Relaxed structures: CoAl(110) on HfN(110) (rock salt structure)

The metal film is strained to fit the substrate, and the learned potential PET-MAD placed it. DFT then relaxed the substrate's upper half and the film's two nearest planes, with the rest of the film rigid.

The substrate's slab alone (18 Hf and 18 N atoms), relaxed in r2SCAN+rVV10:
36
Lattice="3.1926 4.515 0 -6.3852 4.515 0 0 0 27.257" pbc="T T F"
Hf -0.002 0.004 5.5
Hf -3.194 4.519 5.5
Hf -0.002 4.519 5.5
N -3.194 2.262 5.567
N -0.002 2.262 5.567
N -3.194 6.777 5.567
Hf -1.598 2.262 6.962
Hf 1.594 2.262 6.962
N -4.79 4.52 7.036
N -1.597 4.52 7.036
N 1.595 4.52 7.036
Hf -1.598 6.777 6.962
Hf 0 0 8.647
N -3.193 2.257 8.647
N 0 2.257 8.647
Hf -3.193 4.515 8.647
Hf 0 4.515 8.647
N -3.193 6.772 8.647
N -4.789 4.516 10.25
N -1.596 4.516 10.25
N 1.596 4.516 10.25
Hf -1.596 2.258 10.284
Hf 1.597 2.258 10.284
Hf -1.596 6.773 10.284
N 0 2.256 11.884
Hf -3.192 4.513 11.947
Hf 0.001 4.513 11.947
N -3.192 6.771 11.884
N 0 6.771 11.884
Hf -3.192 9.028 11.947
N -4.788 4.515 13.342
N -1.596 4.515 13.342
N 1.597 4.515 13.342
Hf -1.596 2.255 13.413
Hf -4.788 6.77 13.413
Hf -1.596 6.77 13.413

The strained film alone (16 Al and 16 Co atoms), relaxed in r2SCAN+rVV10:
32
Lattice="3.1926 4.515 0 -6.3852 4.515 0 0 0 27.257" pbc="T T F"
Al -0.485 1.128 15.246
Al -3.678 3.386 15.246
Al 1.111 3.386 15.246
Al -2.081 5.643 15.246
Co -1.282 3.383 15.43
Co -4.475 5.64 15.43
Co 0.314 5.64 15.43
Co -2.879 7.898 15.43
Al -2.082 2.254 17.343
Al -5.274 4.511 17.343
Al -0.486 4.511 17.343
Al -3.678 6.769 17.343
Co 0.313 2.253 17.383
Co -2.88 4.511 17.383
Co 1.909 4.511 17.383
Co -1.283 6.769 17.383
Al -0.485 1.125 19.354
Al -3.678 3.382 19.354
Co -1.283 3.382 19.354
Al 1.111 3.382 19.354
Co -4.476 5.64 19.354
Al -2.081 5.639 19.354
Co 0.313 5.64 19.354
Co -2.88 7.897 19.354
Al -2.082 2.253 21.347
Co 0.313 2.253 21.347
Al -5.274 4.511 21.347
Co -2.88 4.511 21.347
Al -0.485 4.511 21.347
Co 1.909 4.511 21.347
Al -3.678 6.768 21.347
Co -1.283 6.768 21.347
